Relaxed point defects in Zr2ON2 (C2/m)

Each is one defect in a periodic cell, named by the atoms that it adds and removes. Nearby atoms may have rearranged, and its site needn't be the most stable one. Unless it was free, the lattice is the bulk crystal's, which may come from another functional.

Sb in place of one Zr atom (N30O15SbZr29, charge +1), relaxed in r2SCAN:
75
Lattice="5.3525 1.648 8.1054 1.4865 6.5918 -8.0992 -6.839 8.2398 -0.0062" pbc="T T T"
Zr -2.889 11.546 -7.047
Zr 0.775 8.233 -6.557
N -4.049 13.192 -5.783
N 0.488 6.59 -5.328
N 0.482 9.884 -5.328
O -1.997 8.212 -5.012
O -1.95 11.534 -5.02
Zr -4.285 11.542 -4.266
Zr 2.547 6.594 -4.241
Zr -1.071 6.588 -3.857
Zr -1.081 9.882 -3.855
Zr -1.085 13.192 -3.85
O 3.448 8.24 -3.085
O -3.399 9.89 -3.084
O -3.39 13.184 -3.093
N 0.989 3.299 -2.786
N 0.983 6.594 -2.783
N 0.981 9.892 -2.791
N -1.306 4.947 -2.326
N -1.31 8.236 -2.313
N -1.303 11.527 -2.322
N -1.286 14.83 -2.322
Zr 0.715 4.942 -1.562
Zr 0.723 8.243 -1.559
Zr -6.113 9.892 -1.561
Zr 0.716 11.539 -1.565
Zr -2.428 6.581 -1.065
Zr 4.377 8.238 -1.058
Zr -2.438 9.896 -1.065
Zr -2.475 13.183 -1.073
N 2.405 4.936 -0.273
N -4.387 6.634 -0.283
N 2.415 8.236 -0.28
N -4.393 9.848 -0.278
N 2.407 11.541 -0.275
O 0.021 3.284 0.001
O -0.017 6.602 -0.017
O 6.823 8.236 -0.006
O 0.003 9.87 -0.003
O 0.03 13.193 0.005
N -2.41 4.942 0.27
N 4.427 6.583 0.28
N 4.423 9.893 0.279
N -2.407 11.535 0.273
N -2.311 8.241 0.385
Zr 2.466 3.283 1.065
Zr 2.472 6.582 1.057
Zr -4.351 8.239 1.111
Zr 2.465 9.894 1.053
Zr -0.726 4.934 1.557
Zr 6.13 6.595 1.551
Sb -0.688 8.243 1.552
Zr -0.721 11.543 1.558
N 1.297 1.639 2.324
N 1.281 4.941 2.335
N 1.229 8.239 2.259
N 1.286 11.541 2.337
N -1.009 6.64 2.743
N -1.005 9.839 2.751
N -0.998 13.182 2.773
O 3.396 3.299 3.085
O 3.357 6.615 3.087
O -3.463 8.241 3.11
Zr 1.063 3.29 3.84
Zr 1.073 6.576 3.87
Zr 1.078 9.911 3.872
Zr 4.276 4.941 4.255
Zr -2.571 9.881 4.252
O 1.946 4.943 5.014
O 1.949 8.235 4.983
N -0.506 6.591 5.304
N -0.501 9.895 5.306
N 4.061 3.302 5.773
Zr -0.755 8.25 6.544
Zr 2.88 4.94 7.031

Sb in place of one Zr atom (N30O15SbZr29, charge -1), loosely relaxed in r2SCAN:
75
Lattice="5.3525 1.648 8.1054 1.4865 6.5918 -8.0992 -6.839 8.2398 -0.0062" pbc="T T T"
Zr -2.911 11.527 -7.037
Zr 0.773 8.242 -6.533
N -4.06 13.177 -5.761
N 0.496 6.584 -5.306
N 0.495 9.891 -5.309
O -1.914 8.254 -4.995
O -1.962 11.536 -5.022
Zr -4.291 11.524 -4.252
Zr 2.533 6.597 -4.243
Zr -1.071 13.2 -3.874
Zr -1.063 6.587 -3.82
Zr -1.07 9.9 -3.833
O 3.426 8.246 -3.07
O -3.379 9.886 -3.09
O -3.453 13.188 -3.067
N 0.983 3.254 -2.791
N 0.973 6.643 -2.758
N 0.974 9.857 -2.757
N -1.293 4.903 -2.36
N -1.31 11.581 -2.366
N -1.323 8.244 -2.291
N -1.315 14.843 -2.318
Zr 0.738 4.955 -1.575
Zr 0.72 11.537 -1.575
Zr 0.63 8.249 -1.461
Zr -6.133 9.885 -1.543
Zr 4.321 8.241 -1.083
Zr -2.482 13.2 -1.078
Zr -2.446 6.572 -1.027
Zr -2.447 9.909 -1.028
N 2.401 4.982 -0.266
N -4.431 6.575 -0.27
N -4.427 9.906 -0.284
N 2.392 11.498 -0.27
O -0.161 6.28 -0.157
N 2.356 8.244 -0.207
O -0.18 10.205 -0.171
O 0.024 3.236 0.023
O -6.786 8.246 0.035
O 0.005 13.242 0.003
N -2.456 4.881 0.287
N 4.433 6.616 0.278
N -2.452 8.245 0.321
N 4.429 9.87 0.281
N -2.459 11.593 0.293
Zr 2.435 3.305 1.067
Zr 2.528 6.587 1.122
Zr -4.396 8.243 1.065
Zr 2.523 9.894 1.13
Zr -0.725 4.947 1.52
Sb -0.601 8.237 1.463
Zr -0.732 11.519 1.531
Zr 6.137 6.584 1.563
N 1.283 1.658 2.346
N 1.292 4.955 2.331
N 1.291 11.516 2.327
N 1.391 8.244 2.465
N -1 6.632 2.713
N -1.003 9.835 2.731
N -0.989 13.181 2.773
O 3.384 3.29 3.102
O 3.433 6.573 3.095
O -3.494 8.245 3.121
Zr 1.042 3.303 3.854
Zr 1.063 6.603 3.863
Zr 1.067 9.883 3.881
Zr -2.564 9.876 4.242
Zr 4.303 4.922 4.261
O 1.911 4.939 5.033
O 1.963 8.239 5.098
N -0.524 6.637 5.282
N -0.518 9.887 5.313
N 4.036 3.279 5.793
Zr -0.766 8.237 6.55
Zr 2.857 4.928 7.026

Sb in place of one Zr atom (N30O15SbZr29, atomic moments summing to 0.7 μB), loosely relaxed in r2SCAN:
75
Lattice="5.3525 1.648 8.1054 1.4865 6.5918 -8.0992 -6.839 8.2398 -0.0062" pbc="T T T"
Zr -2.908 11.539 -7.043
Zr 0.774 8.233 -6.549
N -4.057 13.186 -5.771
N 0.488 6.586 -5.317
N 0.481 9.883 -5.324
O -1.968 8.227 -5.002
O -1.971 11.535 -5.012
Zr -4.29 11.534 -4.257
Zr 2.539 6.598 -4.246
Zr -1.082 9.893 -3.851
Zr -1.074 6.584 -3.842
Zr -1.091 13.196 -3.846
O 3.434 8.244 -3.074
O -3.39 9.887 -3.088
O -3.422 13.19 -3.08
N 0.985 3.276 -2.786
N 0.976 6.619 -2.772
N 0.971 9.872 -2.78
N -1.304 4.923 -2.34
N -1.323 8.237 -2.305
N -1.311 11.554 -2.34
N -1.309 14.839 -2.307
Zr 0.72 4.953 -1.565
Zr 0.714 11.529 -1.567
Zr 0.665 8.244 -1.521
Zr -6.117 9.891 -1.546
Zr 4.327 8.239 -1.069
Zr -2.492 13.196 -1.072
Zr -2.421 6.575 -1.037
Zr -2.421 9.907 -1.036
N 2.397 4.963 -0.268
N -4.402 6.604 -0.282
N -4.399 9.88 -0.281
N 2.396 11.517 -0.273
N 2.364 8.242 -0.24
O -0.11 6.421 -0.11
O -0.112 10.068 -0.114
O 0.038 3.257 0.024
O -6.795 8.243 0.027
O 0.034 13.224 0.021
N -2.438 4.901 0.282
N 4.42 6.606 0.285
N 4.419 9.877 0.281
N -2.436 11.578 0.29
N -2.38 8.242 0.359
Zr 2.446 3.295 1.066
Zr 2.489 6.584 1.097
Zr -4.383 8.24 1.08
Zr 2.487 9.898 1.096
Zr -0.723 4.937 1.531
Zr -0.721 11.534 1.541
Zr 6.132 6.59 1.557
Sb -0.684 8.238 1.565
N 1.288 1.65 2.337
N 1.283 4.946 2.335
N 1.289 11.528 2.331
N 1.292 8.242 2.357
N -1.016 6.615 2.749
N -1.013 9.856 2.762
N -0.998 13.185 2.774
O 3.376 3.297 3.105
O 3.381 6.596 3.095
O -3.479 8.245 3.114
Zr 1.048 3.296 3.842
Zr 1.061 6.585 3.878
Zr 1.07 9.901 3.891
Zr 4.29 4.93 4.261
Zr -2.577 9.882 4.264
O 1.917 4.941 5.029
O 1.96 8.234 5.026
N -0.52 6.616 5.302
N -0.508 9.889 5.322
N 4.049 3.291 5.789
Zr -0.765 8.241 6.556
Zr 2.858 4.931 7.027
